Relaxed crystal structures

HfTi3TaN4 (Cm), relaxed in r2SCAN:
{"group": "Cm", "cell": {"a": 9.529, "b": 4.379, "c": 6.803, "beta": 135.04}, "sites": [["Ta", "2a", 0, 0, 0], ["Hf", "2a", 0.2005, 0, 0.7981], ["Ti", "2a", 0.8024, 0, 0.2041], ["Ti", "2a", 0.5998, 0, 0.4039], ["Ti", "2a", 0.3955, 0, 0.5853], ["N", "2a", 0.097, 0, 0.3934], ["N", "2a", 0.8946, 0, 0.5908], ["N", "2a", 0.302, 0, 0.2048], ["N", "2a", 0.6936, 0, 0.795]]}
